Computed properties of BeTl2SnTe4 (Fmm2)

BeTl2SnTe4 was built from BeTl2GeTe4 (I-42m; itself a constructed crystal) by rearranging the Be and Ge atoms into a pattern of space group Fmm2, then replacing Ge by Sn.

r2SCAN: meta-GGA DFT (VASP), gave the structure
HSE06: hybrid DFT (VASP), at the r2SCAN geometry
PBEsol: plane-wave DFT (GPAW), relaxed for itself

Computing times, on virtual CPUs of a shared Intel Xeon server
Method | k-points | One run
r2SCAN (VASP) | 4×4×4 | not given
PBEsol (GPAW) | 4×4×4 | 6.8 min on 8 CPUs
TASK (GPAW) | 4×4×4 | 47 min on 8 CPUs
HSE06 (VASP) | 2×2×2 | not given
One run is the wall time to compute the 24-atom cell from scratch, at fixed geometry with those k-points, plus any analysis of its bands, orbitals and charges, which differs between methods.

Spin-orbit coupling is left out of the properties listed below, though the crystal holds Te and Tl.

data_BeTl2SnTe4
_symmetry_space_group_name_H-M 'Fmm2'
_symmetry_Int_Tables_number 42
_cell_length_a 12.131
_cell_length_b 12.195
_cell_length_c 20.569
_cell_angle_alpha 90
_cell_angle_beta 90
_cell_angle_gamma 90
loop_
_atom_site_label
_atom_site_fract_x
_atom_site_fract_y
_atom_site_fract_z
Be1 0 0 0.9923
Be2 0 0 0.3302
Sn1 0 0 0.6739
Be3 0 0 0.8435
Sn2 0 0 0.1636
Sn3 0 0 0.4944
Te1 0 0.3343 0.2636
Te2 0 0.1654 0.0715
Te3 0 0.1656 0.4045
Te4 0.34 0 0.418
Te5 0.1664 0 0.2562
Te6 0.3233 0 0.0838
Tl1 0.25 0.25 0.4964
Tl2 0.25 0.25 0.3364
Tl3 0.25 0.25 0.1707

Be has 4 Te at 2.47 to 2.60 Å; Sn has 4 Te at 2.74 to 2.83 Å.

Property | r2SCAN | HSE06 | PBEsol
Band gap (eV) | 0.10 | 0.30 | 0.00
Formation energy (eV/atom) | −0.310 | n/a | −0.202
Volume per atom (Å³) | 31.70 | n/a | 29.13

At 0 K, the machine-learned potential PET-OMat-S finds a vibration that is very soft or unstable.